Relaxed structures from a DFT study of these cases:
- Os (P63/mmc)
- pseudomorphic Os on Nb(110)

They can include metastable forms and reference structures, such as a clean host or a free molecule. Learned potentials proposed many of the starting structures, and made any amorphous part.

Whole layers (Nb8Os), relaxed in r2SCAN+rVV10 with the first 2 atoms held:
9
Lattice="2.8524 0 0 1.9016 2.6893 0 0 0 38.3" pbc="T T F"
Nb 0 0 2
Nb 0.951 1.345 4.329
Nb 1.9 2.687 6.651
Nb 0.947 1.339 8.974
Nb 4.747 2.68 11.305
Nb 3.793 1.333 13.63
Nb 4.74 2.676 15.956
Nb 3.787 1.332 18.323
Os 4.737 2.677 20.281

Whole layers (Nb8Os), relaxed in PBEsol with the first 2 atoms held:
9
Lattice="2.8331 0 0 1.8887 2.6711 0 0 0 38.0407" pbc="T T F"
Nb 0 0 1.986
Nb 0.944 1.336 4.3
Nb 0.001 0 6.612
Nb 0.946 1.336 8.921
Nb 0.003 0.001 11.235
Nb 0.948 1.337 13.547
Nb 0.003 0 15.862
Nb 0.948 1.335 18.208
Os 1.893 2.67 20.178

Whole layers (Nb8Os), relaxed in rev-vdW-DF2 with the first 2 atoms held:
9
Lattice="2.8514 0 0 1.9009 2.6883 0 0 0 38.2862" pbc="T T F"
Nb 0 0 1.999
Nb 0.951 1.344 4.327
Nb 2.852 0.002 6.656
Nb 3.801 1.344 8.979
Nb 2.851 0.002 11.308
Nb 3.8 1.345 13.636
Nb 2.849 0.002 15.964
Nb 3.799 1.346 18.325
Os 2.849 0.002 20.307

Whole layers (Nb8Os), relaxed in RPBE with the first 2 atoms held:
9
Lattice="2.8831 0 0 1.9221 2.7182 0 0 0 38.7117" pbc="T T F"
Nb 0 0 2.022
Nb 0.961 1.359 4.376
Nb 1.923 2.718 6.723
Nb 0.962 1.358 9.07
Nb 1.924 2.717 11.426
Nb 0.963 1.358 13.776
Nb 1.925 2.717 16.126
Nb 0.965 1.357 18.518
Os 1.926 2.716 20.493

Whole layers (Nb8Os2), relaxed in r2SCAN+rVV10 with the first 2 atoms held:
10
Lattice="2.8524 0 0 1.9016 2.6893 0 0 0 38.3" pbc="T T F"
Nb 0 0 2
Nb 0.951 1.345 4.329
Nb 1.903 2.687 6.653
Nb 0.956 1.338 8.974
Nb 1.91 2.678 11.301
Nb 0.962 1.328 13.629
Nb 1.911 2.671 15.944
Nb 3.754 1.366 18.293
Os 2.726 0.077 20.398
Os 1.358 1.042 22.307

Whole layers (Nb8Os2), relaxed in PBEsol with the first 2 atoms held:
10
Lattice="2.8331 0 0 1.8887 2.6711 0 0 0 38.0407" pbc="T T F"
Nb 0 0 1.987
Nb 0.944 1.336 4.3
Nb 4.719 2.67 6.614
Nb 3.771 1.332 8.92
Nb 4.712 2.664 11.231
Nb 3.762 1.326 13.543
Nb 4.698 2.663 15.849
Nb 3.7 1.364 18.181
Os 2.679 0.083 20.295
Os 1.319 1.043 22.212

Whole layers (Nb8Os2), relaxed in rev-vdW-DF2 with the first 2 atoms held:
10
Lattice="2.8514 0 0 1.9009 2.6883 0 0 0 38.2862" pbc="T T F"
Nb 0 0 1.999
Nb 0.951 1.344 4.327
Nb 0.002 0.002 6.657
Nb 0.956 1.35 8.977
Nb 0.011 0.009 11.302
Nb 0.962 1.356 13.629
Nb 2.858 0.015 15.949
Nb 3.756 1.397 18.295
Os 2.727 0.108 20.417
Os 1.361 1.072 22.348

Whole layers (Nb8Os2), relaxed in RPBE with the first 2 atoms held:
10
Lattice="2.8831 0 0 1.9221 2.7182 0 0 0 38.7117" pbc="T T F"
Nb 0 0 2.021
Nb 0.961 1.359 4.376
Nb 0.003 0.001 6.725
Nb 0.969 1.361 9.069
Nb 0.015 0.002 11.42
Nb 0.981 1.362 13.772
Nb 0.019 0.006 16.112
Nb 3.808 1.405 18.485
Os 2.768 0.103 20.613
Os 1.387 1.078 22.545

Whole layers (Nb8Os3, net moment 1.2 μB), relaxed in r2SCAN+rVV10 with the first 2 atoms held:
11
Lattice="2.8524 0 0 1.9016 2.6893 0 0 0 38.3" pbc="T T F"
Nb 0 0 2
Nb 0.951 1.345 4.329
Nb 0.003 0.001 6.651
Nb 0.959 1.346 8.978
Nb 0.014 0.001 11.308
Nb 0.965 1.35 13.631
Nb 0.01 0.011 15.969
Nb 3.759 1.395 18.289
Os 2.761 0.083 20.362
Os 1.432 1.024 22.462
Os 2.803 2.072 24.355

Whole layers (Nb8Os3, net moment 0.5 μB), relaxed in r2SCAN+rVV10 with the first 2 atoms held:
11
Lattice="2.8524 0 0 1.9016 2.6893 0 0 0 38.3" pbc="T T F"
Nb 0 0 2
Nb 0.951 1.345 4.329
Nb 1.903 2.688 6.652
Nb 0.955 1.343 8.977
Nb 1.909 2.686 11.308
Nb 0.957 1.343 13.629
Nb 1.907 2.688 15.964
Nb 3.768 1.372 18.279
Os 2.801 0.039 20.391
Os 1.423 1.013 22.407
Os 2.813 0.03 24.308

Whole layers (Nb8Os3), relaxed in PBEsol with the first 2 atoms held:
11
Lattice="2.8331 0 0 1.8887 2.6711 0 0 0 38.0407" pbc="T T F"
Nb 0 0 1.987
Nb 0.944 1.336 4.3
Nb 1.889 2.669 6.612
Nb 0.947 1.333 8.922
Nb 1.894 2.666 11.236
Nb 0.947 1.334 13.543
Nb 1.889 2.669 15.865
Nb 3.742 1.358 18.165
Os 2.782 0.034 20.283
Os 1.413 1.001 22.302
Os 2.78 0.036 24.22

Whole layers (Nb8Os3), relaxed in rev-vdW-DF2 with the first 2 atoms held:
11
Lattice="2.8514 0 0 1.9009 2.6883 0 0 0 38.2862" pbc="T T F"
Nb 0 0 1.999
Nb 0.951 1.344 4.327
Nb 1.903 2.687 6.655
Nb 0.955 1.341 8.98
Nb 1.909 2.684 11.308
Nb 0.956 1.342 13.63
Nb 1.906 2.686 15.967
Nb 3.77 1.368 18.281
Os 2.804 0.035 20.41
Os 1.43 1.006 22.443
Os 2.804 0.035 24.374

Whole layers (Nb8Os3), relaxed in RPBE with the first 2 atoms held:
11
Lattice="2.8831 0 0 1.9221 2.7182 0 0 0 38.7117" pbc="T T F"
Nb 0 0 2.021
Nb 0.961 1.359 4.376
Nb 1.923 2.717 6.724
Nb 0.963 1.357 9.072
Nb 1.926 2.715 11.428
Nb 0.962 1.358 13.774
Nb 1.922 2.717 16.135
Nb 3.804 1.387 18.473
Os 2.824 0.041 20.609
Os 1.436 1.022 22.649
Os 2.826 0.04 24.581

Whole layers (Nb8Os), relaxed in r2SCAN+rVV10 with the first 2 atoms held:
9
Lattice="2.8524 0 0 1.9016 2.6893 0 0 0 38.3" pbc="T T F"
Nb 0 0 2
Nb 0.951 1.345 4.329
Nb 1.901 2.688 6.647
Nb 0.949 1.343 8.98
Nb 1.9 2.687 11.301
Nb 0.948 1.341 13.619
Nb 4.75 2.685 15.95
Os 3.799 1.34 18.068
Nb 4.749 2.684 20.083

Whole layers (Nb8Os), relaxed in PBEsol with the first 2 atoms held:
9
Lattice="2.8331 0 0 1.8887 2.6711 0 0 0 38.0407" pbc="T T F"
Nb 0 0 1.986
Nb 0.944 1.336 4.3
Nb 1.888 2.67 6.609
Nb 3.775 1.332 8.924
Nb 4.717 2.666 11.229
Nb 3.772 1.329 13.537
Nb 4.715 2.664 15.857
Os 3.77 1.329 17.978
Nb 4.714 2.664 19.991

Whole layers (Nb8Os), relaxed in rev-vdW-DF2 with the first 2 atoms held:
9
Lattice="2.8514 0 0 1.9009 2.6883 0 0 0 38.2862" pbc="T T F"
Nb 0 0 1.999
Nb 0.951 1.344 4.327
Nb 0.001 0.001 6.651
Nb 3.802 1.347 8.979
Nb 2.85 0.002 11.299
Nb 3.803 1.348 13.622
Nb 2.855 0.009 15.952
Os 3.805 1.353 18.087
Nb 2.855 0.009 20.114

Whole layers (Nb8Os), relaxed in RPBE with the first 2 atoms held:
9
Lattice="2.8831 0 0 1.9221 2.7182 0 0 0 38.7117" pbc="T T F"
Nb 0 0 2.022
Nb 0.961 1.359 4.376
Nb 4.804 2.718 6.72
Nb 3.841 1.358 9.075
Nb 4.8 2.716 11.422
Nb 3.838 1.356 13.766
Nb 4.798 2.715 16.121
Os 3.837 1.356 18.269
Nb 4.798 2.716 20.296
